Relaxed crystal structures

MgTaSbO6 (P-31m), relaxed in r2SCAN+rVV10:
{"group": "P-31m", "cell": {"a": 5.171, "c": 8.961}, "sites": [["Mg", "2e", 0, 0, 0.25], ["Ta", "2c", "1/3", "2/3", 0], ["Sb", "2d", "1/3", "2/3", 0.5], ["O", "6k", 0.3497, 0, 0.1174], ["O", "6k", 0.3509, 0, 0.6188]]}

MgTaSbO6 (P42nm), relaxed in r2SCAN+rVV10:
{"group": "P4_2nm", "cell": {"a": 4.693, "c": 9.218}, "sites": [["Mg", "2a", 0, 0, 0], ["Ta", "2a", 0, 0, 0.3307], ["Sb", "2a", 0, 0, 0.6685], ["O", "4c", 0.3109, 0.3109, 0.0017], ["O", "4c", 0.3002, 0.3002, 0.3268], ["O", "4c", 0.2983, 0.2983, 0.6764]]}

MgTaSbO6 (P-421m), relaxed in r2SCAN+rVV10:
{"group": "P-42_1m", "cell": {"a": 4.687, "c": 9.236}, "sites": [["Mg", "2c", 0, 0.5, 0.7507], ["Ta", "2c", 0, 0.5, 0.0816], ["Sb", "2c", 0, 0.5, 0.4191], ["O", "4e", 0.3109, 0.8109, 0.7487], ["O", "4e", 0.2983, 0.7983, 0.0728], ["O", "4e", 0.301, 0.801, 0.4207]]}

MgTaSbO6 (Cmmm), relaxed in r2SCAN+rVV10:
{"group": "Cmmm", "cell": {"a": 6.63, "b": 6.634, "c": 9.196}, "sites": [["Mg", "2a", 0, 0, 0], ["Mg", "2c", 0.5, 0, 0.5], ["Ta", "4k", 0, 0, 0.3322], ["Sb", "4l", 0, 0.5, 0.1676], ["O", "4g", 0.3086, 0, 0], ["O", "8o", 0.2999, 0, 0.3262], ["O", "4j", 0, 0.1891, 0.5], ["O", "8n", 0, 0.2014, 0.1744]]}

MgTaSbO6 (Pbcn), relaxed in r2SCAN+rVV10:
{"group": "Pbcn", "cell": {"a": 4.629, "b": 16.926, "c": 5.063}, "sites": [["Ta", "4c", 0, 0.0541, 0.25], ["Mg", "4c", 0, 0.3905, 0.25], ["Sb", "4c", 0, 0.7185, 0.25], ["O", "8d", 0.2692, 0.1303, 0.4059], ["O", "8d", 0.2761, 0.465, 0.4282], ["O", "8d", 0.263, 0.794, 0.4209]]}

MgTaSbO6 (Pna21), relaxed in r2SCAN+rVV10:
{"group": "Pna2_1", "cell": {"a": 5.072, "b": 5.66, "c": 14.074}, "sites": [["Mg", "4a", 0.2572, 0.9037, 0], ["Ta", "4a", 0.767, 0.0745, 0.1641], ["Sb", "4a", 0.7432, 0.0811, 0.8445], ["O", "4a", 0.4354, 0.1424, 0.1027], ["O", "4a", 0.0729, 0.1473, 0.9125], ["O", "4a", 0.919, 0.8667, 0.0844], ["O", "4a", 0.5863, 0.8598, 0.9246], ["O", "4a", 0.5894, 0.8633, 0.2619], ["O", "4a", 0.9123, 0.8723, 0.7498]]}

MgTaSbO6 (P321), relaxed in r2SCAN+rVV10:
{"group": "P321", "cell": {"a": 8.661, "c": 4.501}, "sites": [["Mg", "1a", 0, 0, 0], ["Mg", "2d", "1/3", "2/3", 0.4993], ["Ta", "3e", 0.3549, 0, 0], ["Sb", "3f", 0.6891, 0, 0.5], ["O", "6g", 0.23, 0.107, 0.2359], ["O", "6g", 0.5623, 0.102, 0.2589], ["O", "6g", 0.2222, 0.7864, 0.2609]]}

MgTaSbO6 (P3), relaxed in r2SCAN+rVV10:
{"group": "P3", "cell": {"a": 8.753, "c": 9.224}, "sites": [["Ta", "1a", 0, 0, 0], ["Sb", "1a", 0, 0, 0.5059], ["Mg", "3d", 0.3612, -0.003, 0.002], ["Mg", "3d", 0.364, 0.0029, 0.5021], ["Ta", "1b", "1/3", "2/3", 0.2594], ["Ta", "1c", "2/3", "1/3", 0.2454], ["Ta", "3d", 0.6941, 0.0003, 0.2527], ["Sb", "1b", "1/3", "2/3", 0.7542], ["Sb", "1c", "2/3", "1/3", 0.7501], ["Sb", "3d", 0.6908, -0.0004, 0.7513], ["O", "3d", 0.2161, 0.1058, 0.119], ["O", "3d", 0.5791, 0.1137, 0.1362], ["O", "3d", 0.2199, 0.7766, 0.1416], ["O", "3d", 0.1047, 0.2155, 0.3871], ["O", "3d", 0.1138, 0.5789, 0.3684], ["O", "3d", 0.7758, 0.2199, 0.3638], ["O", "3d", 0.2173, 0.1022, 0.6225], ["O", "3d", 0.5822, 0.1156, 0.6347], ["O", "3d", 0.2218, 0.7766, 0.6377], ["O", "3d", 0.1049, 0.2162, 0.882], ["O", "3d", 0.1153, 0.5819, 0.8692], ["O", "3d", 0.7774, 0.2215, 0.8655]]}

MgSb2O6 (Pbcn), relaxed in r2SCAN+rVV10:
{"group": "Pbcn", "cell": {"a": 4.596, "b": 16.85, "c": 5.093}, "sites": [["Sb", "4c", 0, 0.0525, 0.25], ["Mg", "4c", 0, 0.3892, 0.25], ["Sb", "4c", 0, 0.718, 0.25], ["O", "8d", 0.2661, 0.1303, 0.4107], ["O", "8d", 0.2732, 0.4644, 0.4272], ["O", "8d", 0.264, 0.7941, 0.4224]]}

MgTa2O6 (Pbcn), relaxed in r2SCAN+rVV10:
{"group": "Pbcn", "cell": {"a": 4.665, "b": 16.941, "c": 5.074}, "sites": [["Ta", "4c", 0, 0.0539, 0.25], ["Mg", "4c", 0, 0.3914, 0.25], ["Ta", "4c", 0, 0.7192, 0.25], ["O", "8d", 0.2689, 0.1292, 0.402], ["O", "8d", 0.2783, 0.4638, 0.4273], ["O", "8d", 0.2668, 0.7909, 0.4223]]}

MgTaSbO6 (Pmn21), relaxed in r2SCAN+rVV10:
{"group": "Pmn2_1", "cell": {"a": 9.207, "b": 9.367, "c": 4.685}, "sites": [["Mg", "2a", 0, 0.1248, 0], ["Mg", "2a", 0, 0.6267, 0.0022], ["Ta", "4b", 0.1676, 0.3742, 0.4996], ["Sb", "4b", 0.1677, 0.8765, 0.5014], ["O", "2a", 0, 0.2803, 0.69], ["O", "2a", 0, 0.4681, 0.3069], ["O", "2a", 0, 0.7794, 0.6911], ["O", "2a", 0, 0.9733, 0.3154], ["O", "4b", 0.1714, 0.0233, 0.8062], ["O", "4b", 0.1736, 0.2241, 0.1993], ["O", "4b", 0.1752, 0.5258, 0.7958], ["O", "4b", 0.1748, 0.7272, 0.2023]]}
